Relaxed structures from a DFT study of interstitial H in amorphous InGaZnO4

They can include metastable forms and reference structures, such as a clean host or a free molecule. Learned potentials proposed many of the starting structures, and made any amorphous part.

A periodic cell (Ga24HIn24O96Zn24, charge -1), relaxed in r2SCAN:
169
Lattice="12.9318 0 0 0 12.9318 0 0 0 12.9318" pbc="T T T"
O 11.202 1.574 0.072
O 10.528 7.883 0.069
Zn 10.908 6.034 0.333
O 12.892 6.169 0.333
O 4.319 8.787 0.33
Zn 2.634 9.74 0.298
In 6.359 7.195 0.449
O 1.726 11.606 0.493
O 7.819 5.643 0.618
O 5.274 1.155 0.734
O 2.38 1.318 0.701
Ga 3.255 5.403 0.789
Ga 1.502 2.903 0.905
O 0.939 9.059 0.898
Ga 0.117 10.731 1.04
In 5.556 10.265 1.092
In 10.994 3.236 1.39
O 4.901 5.852 1.38
Ga 0.454 7.45 1.579
Ga 8.627 11.571 1.603
O 8.886 3.172 1.764
Zn 10.407 8.595 1.832
O 6.809 11.849 1.816
O 2.287 4.228 1.95
O 6.757 8.7 1.876
Zn 2.507 12.707 1.907
O 12.919 2.697 1.999
O 10.757 5.245 2.192
O 4.056 11.353 2.268
O 1.858 6.627 2.447
O 9.505 10.182 2.434
O 9.625 12.896 2.438
In 8.647 5.299 2.489
In 5.29 0.2 2.793
O 12.125 8.026 2.827
O 12.593 11.018 2.771
Zn 5.314 5.282 3.107
O 9.29 7.356 3.072
In 8.657 1.595 3.156
O 6.611 1.705 3.28
O 3.06 0.76 3.425
Ga 1.386 4.947 3.417
Zn 10.854 11.618 3.423
In 7.937 8.909 3.556
O 2.492 9.128 3.688
Ga 12.812 2.282 3.82
O 10.954 2.602 3.838
O 7.104 4.878 3.827
Ga 2.886 7.383 3.805
Zn 0.56 9.651 3.823
Zn 3.136 2.581 3.995
In 11.075 6.513 3.97
Ga 3.78 10.618 3.996
O 4.621 6.882 4.084
O 4.436 3.915 4.213
O 1.364 3.277 4.316
O 5.295 9.621 4.304
O 12.732 5.331 4.404
O 0.168 0.683 4.634
O 5.124 12.231 4.791
In 6.216 2.958 4.95
O 2.272 5.883 4.904
O 2.357 11.376 4.885
O 9.475 5.127 4.975
O 8.151 10.302 5.017
Ga 1.899 0.202 5.093
O 8.531 2.261 5.221
Ga 10.05 3.349 5.242
O 7.193 7.514 5.228
O 10.639 11.961 5.275
Ga 5.381 8.134 5.366
Ga 7.61 5.681 5.553
Zn 6.415 10.989 5.568
Zn 4.146 5.508 5.709
O 0.266 9.442 5.697
O 2.982 1.455 5.931
Ga 0.811 5.346 6.014
O 11.228 7.096 6.011
O 6.118 4.745 6.247
Ga 9.387 11.069 6.334
Zn 12.064 12.713 6.309
In 5.02 0.801 6.363
Zn 1.606 10.599 6.537
O 4.345 7.33 6.656
Ga 12.609 8.098 6.72
O 7.811 12.229 6.746
Zn 8.141 1.296 6.896
O 0.598 3.775 6.93
O 5.985 9.471 6.926
O 1.019 12.48 6.902
O 10.575 3.538 6.962
O 9.578 9.355 7.133
In 10.346 5.642 7.195
In 7.817 8.387 7.181
O 3.369 4.659 7.323
O 8.372 6.184 7.294
O 0.742 6.626 7.316
In 2.398 2.795 7.376
O 10.52 11.543 7.913
O 7.171 2.743 8.04
O 2.546 9.937 8.013
O 11.896 0.953 8.119
In 5.322 3.979 8.105
In 4.272 8.803 8.11
O 5.112 12.542 8.104
H 7.825 3.45 8.154
O 4.263 2.143 8.286
In 12.174 3.088 8.36
O 12.346 8.577 8.471
Zn 10.73 9.726 8.698
In 7.075 12.234 8.746
O 8.74 0.823 8.779
Zn 2.713 5.835 8.792
In 0.928 0.037 8.945
Ga 10.431 0.112 8.926
O 11.39 5.165 8.953
O 1.342 2.233 9.118
Zn 12.693 6.612 9.18
O 7.426 7.985 9.157
O 6.361 5.127 9.409
Zn 7.945 6.118 9.409
O 2.938 7.607 9.415
Ga 4.472 0.79 9.569
In 1.275 9.302 9.575
O 0.217 11.125 9.65
O 3.859 4.544 9.934
O 5.055 9.38 10.025
O 3.023 12.47 10.023
Zn 7.8 2.032 10.089
O 7.664 10.822 10.061
O 1.14 5.302 10.171
O 6.237 0.671 10.304
O 11.355 2.889 10.269
Ga 6.862 9.186 10.394
O 8.583 3.738 10.49
O 9.529 6.264 10.49
Ga 10.277 4.51 10.565
O 10.251 9.385 10.571
In 2.263 3.457 10.726
O 10.458 12.583 10.718
Zn 4.067 10.924 10.757
Ga 5.366 4.961 10.936
O 0.177 7.817 10.864
O 0.338 0.537 11.103
O 3.688 1.746 11.134
O 2.563 9.724 11.246
Zn 9.291 10.93 11.153
Zn 12.19 11.764 11.174
In 3.828 7.944 11.316
Zn 9.187 7.854 11.487
Ga 12.279 2.061 11.611
O 5.411 6.64 11.601
Ga 0.946 6.344 11.708
Zn 11.745 8.886 11.778
In 2.268 0.205 11.902
O 5.992 3.601 12.026
O 7.461 8.587 12.024
O 8.065 1.603 12.166
O 0.708 3.188 12.173
O 5.237 11.424 12.243
Zn 9.717 0.623 12.33
In 6.612 0.049 12.401
O 10.401 4.357 12.488
O 2.581 6.599 12.479
Ga 4.601 2.497 12.636
In 8.096 3.725 12.597
O 3.306 3.832 12.665
O 11.805 10.665 12.671
O 8.613 11.889 12.716

A periodic cell (Ga24HIn24O96Zn24, charge -1), relaxed in HSE06:
169
Lattice="12.9318 0 0 0 12.9318 0 0 0 12.9318" pbc="T T T"
O 11.19 1.596 0.051
O 10.528 7.881 0.064
Zn 10.924 6.033 0.336
O 12.899 6.2 0.318
O 4.325 8.8 0.317
Zn 2.63 9.739 0.282
In 6.361 7.189 0.443
O 1.735 11.62 0.485
O 7.807 5.629 0.621
O 5.264 1.142 0.738
O 2.364 1.323 0.694
Ga 3.269 5.396 0.775
Ga 1.496 2.91 0.904
O 0.95 9.07 0.929
Ga 0.134 10.744 1.037
In 5.553 10.264 1.099
In 10.989 3.239 1.385
O 4.895 5.867 1.388
Ga 0.458 7.456 1.578
Ga 8.61 11.575 1.609
O 8.894 3.173 1.764
Zn 10.395 8.593 1.826
O 6.796 11.838 1.833
O 2.253 4.26 1.927
O 6.75 8.696 1.874
Zn 2.54 12.725 1.897
O 12.907 2.687 1.982
O 10.748 5.244 2.194
O 4.055 11.343 2.282
O 9.486 10.18 2.421
O 9.593 12.903 2.445
In 8.645 5.298 2.477
O 1.83 6.638 2.482
In 5.302 0.191 2.824
O 12.119 8.02 2.826
O 12.573 11.01 2.757
In 8.639 1.607 3.148
Zn 5.313 5.299 3.118
O 9.288 7.352 3.072
O 6.605 1.724 3.269
O 3.092 0.765 3.432
Ga 1.377 4.954 3.419
Zn 10.842 11.63 3.411
In 7.94 8.9 3.545
O 2.446 9.117 3.715
Ga 12.815 2.266 3.802
O 10.969 2.606 3.833
O 7.113 4.896 3.816
Ga 2.866 7.378 3.831
Zn 0.478 9.591 3.806
Zn 3.13 2.583 4.025
In 11.067 6.506 3.968
Ga 3.732 10.574 3.974
O 4.601 6.89 4.097
O 4.439 3.92 4.216
O 1.351 3.279 4.294
O 5.254 9.625 4.325
O 12.727 5.342 4.411
O 0.188 0.678 4.624
O 5.183 12.275 4.806
In 6.204 2.958 4.946
O 2.266 5.87 4.917
O 2.412 11.394 4.933
O 9.476 5.123 4.97
O 8.141 10.282 5.008
Ga 1.906 0.202 5.109
O 8.55 2.253 5.206
Ga 10.058 3.349 5.227
O 7.186 7.516 5.226
O 10.631 11.947 5.266
Ga 5.377 8.136 5.376
Ga 7.616 5.684 5.541
Zn 6.406 10.975 5.562
Zn 4.146 5.51 5.72
O 0.243 9.444 5.694
O 2.978 1.462 5.951
Ga 0.803 5.34 6.016
O 11.201 7.11 5.999
O 6.14 4.735 6.24
Ga 9.377 11.069 6.323
Zn 12.054 12.676 6.324
In 5.022 0.81 6.361
Zn 1.599 10.591 6.531
O 4.349 7.331 6.664
Ga 12.585 8.104 6.716
O 7.823 12.218 6.757
Zn 8.138 1.285 6.879
O 10.608 3.557 6.934
O 5.978 9.456 6.926
O 1.008 12.477 6.911
O 0.63 3.78 6.953
In 10.348 5.645 7.178
In 7.81 8.388 7.169
O 9.546 9.38 7.151
O 3.405 4.65 7.344
O 8.384 6.192 7.277
O 0.704 6.631 7.294
In 2.422 2.802 7.402
O 10.559 11.557 7.89
O 7.192 2.735 8.034
O 2.535 9.901 8.003
O 11.893 0.971 8.139
In 5.353 3.964 8.092
In 4.266 8.795 8.113
O 5.132 12.568 8.1
H 7.847 3.431 8.154
O 4.277 2.153 8.306
In 12.174 3.101 8.348
O 12.349 8.592 8.464
Zn 10.73 9.734 8.693
In 7.077 12.237 8.746
O 8.739 0.807 8.778
Zn 2.757 5.819 8.83
In 0.913 0.053 8.942
Ga 10.43 0.108 8.922
O 11.378 5.183 8.935
O 1.362 2.225 9.121
O 7.412 7.985 9.134
Zn 12.71 6.607 9.165
O 6.365 5.097 9.416
Zn 7.931 6.127 9.383
O 2.961 7.599 9.424
Ga 4.478 0.792 9.577
In 1.28 9.313 9.574
O 0.249 11.144 9.66
O 3.861 4.529 9.96
O 5.056 9.373 10.016
O 7.658 10.813 10.04
O 3.045 12.474 10.049
Zn 7.803 2.013 10.096
O 1.153 5.305 10.178
O 6.238 0.658 10.315
O 11.383 2.926 10.261
Ga 6.86 9.179 10.38
O 8.595 3.709 10.511
O 9.503 6.246 10.487
Ga 10.27 4.513 10.565
O 10.246 9.393 10.57
In 2.27 3.452 10.737
O 10.451 12.579 10.712
O 0.188 7.828 10.85
Zn 4.082 10.917 10.776
Ga 5.371 4.947 10.941
O 0.337 0.553 11.101
O 3.687 1.749 11.143
Zn 9.271 10.936 11.149
O 2.572 9.71 11.236
Zn 12.19 11.779 11.169
In 3.841 7.942 11.316
Zn 9.193 7.849 11.476
Ga 12.28 2.079 11.604
O 5.4 6.623 11.612
Ga 0.961 6.364 11.699
Zn 11.74 8.888 11.772
In 2.255 0.222 11.896
O 5.993 3.6 12.042
O 7.455 8.562 12.002
O 8.051 1.598 12.185
O 0.72 3.186 12.168
Zn 9.708 0.623 12.328
O 5.268 11.41 12.254
In 6.603 0.052 12.412
O 10.404 4.362 12.49
O 2.588 6.604 12.483
Ga 4.606 2.489 12.641
In 8.095 3.719 12.597
O 3.315 3.822 12.677
O 11.84 10.664 12.658
O 8.6 11.892 12.725
